Relaxed structures: Im-3m Na(110) on R-3m RbNdS2(10-14)

6 cells of Na(110) on 2 of RbNdS2(10-14), with [001] along [1-210]; the film is strained by +1.9% and +0.3% in the plane and −0.5% along its normal. The learned potential PET-MAD placed the film on the substrate, for up to three pairs of terminations. DFT then relaxed up to 6 Å on each side of the interface, with the rest of the substrate held and the rest of the film rigid, and the same atoms of each slab alone.

The interface (Na24Nd12Rb12S24), relaxed in r2SCAN+rVV10:
72
Lattice="4.1958 0 0 0 18.0893 0 0 0 40.96" pbc="T T F"
S 0.003 1.717 6.637
Rb 2.103 8.158 6.648
S 0.003 10.762 6.637
Rb 2.103 17.202 6.648
Nd 2.098 3.547 6.948
Nd 2.098 12.592 6.948
S 0.001 5.561 6.998
S 0.001 14.605 6.998
S 2.098 3.72 9.752
S 2.098 12.765 9.752
Rb 0.002 1.155 9.9
Nd 4.195 5.734 9.88
Rb 0.002 10.2 9.9
Nd 4.195 14.779 9.88
S 2.097 7.674 10.076
S 2.097 16.719 10.076
S 0 5.791 12.819
S 0 14.835 12.819
Rb 2.098 3.205 13.025
Nd 2.098 7.728 13.025
Rb 2.098 12.25 13.025
Nd 2.098 16.772 13.025
S 0 0.62 13.23
S 0 9.665 13.23
S 2.098 7.737 15.888
S 2.098 16.782 15.888
Nd 0 0.629 16.093
Rb 0 5.152 16.093
Nd 0 9.674 16.093
Rb 0 14.196 16.093
S 2.098 2.567 16.299
S 2.098 11.611 16.299
S 4.193 0.677 18.987
S 0.009 9.721 18.989
Nd 2.093 2.596 19.162
Rb 2.1 7.177 19.17
Nd 2.11 11.64 19.164
Rb 2.103 16.221 19.165
S 4.19 4.57 19.302
S 0.013 13.612 19.301
S 2.079 2.738 22.04
S 2.129 11.785 22.044
Nd 4.188 4.699 22.053
Nd 0.022 13.747 22.052
Rb 4.191 0.149 22.329
Rb 0.013 9.194 22.331
S 2.104 6.526 22.487
S 2.105 15.576 22.466
Na 1.618 2.979 25
Na 2.648 12.027 25.02
Na 2.804 6.336 25.246
Na 1.49 15.402 25.232
Na 3.459 0.224 26.13
Na 0.859 9.242 26.111
Na 3.321 3.252 28.304
Na 0.996 12.288 28.32
Na 3.291 15.243 28.444
Na 1.029 6.213 28.468
Na 1.234 0.182 28.838
Na 3.089 9.245 28.825
Na 3.212 0.169 31.625
Na 1.114 3.184 31.625
Na 3.212 6.199 31.625
Na 1.114 9.213 31.625
Na 3.212 12.228 31.625
Na 1.114 15.243 31.625
Na 1.114 0.173 34.567
Na 3.212 3.188 34.567
Na 1.114 6.202 34.567
Na 3.212 9.217 34.567
Na 1.114 12.232 34.567
Na 3.212 15.247 34.567

The strained slab of Im-3m Na(110) alone (Na24), relaxed in r2SCAN+rVV10:
24
Lattice="4.1958 0 0 0 18.0893 0 0 0 22.4" pbc="T T F"
Na 3.222 0.153 6.699
Na 1.125 3.17 6.718
Na 3.222 6.188 6.703
Na 1.126 9.197 6.703
Na 3.224 12.211 6.715
Na 1.127 15.231 6.701
Na 1.124 0.152 9.656
Na 3.223 3.163 9.668
Na 1.124 6.176 9.655
Na 3.222 9.196 9.657
Na 1.125 12.216 9.666
Na 3.223 15.23 9.657
Na 3.224 0.147 12.653
Na 1.126 3.162 12.653
Na 3.224 6.176 12.653
Na 1.126 9.191 12.653
Na 3.224 12.206 12.653
Na 1.126 15.221 12.653
Na 1.126 0.151 15.595
Na 3.224 3.166 15.595
Na 1.126 6.181 15.595
Na 3.224 9.195 15.595
Na 1.126 12.21 15.595
Na 3.224 15.225 15.595
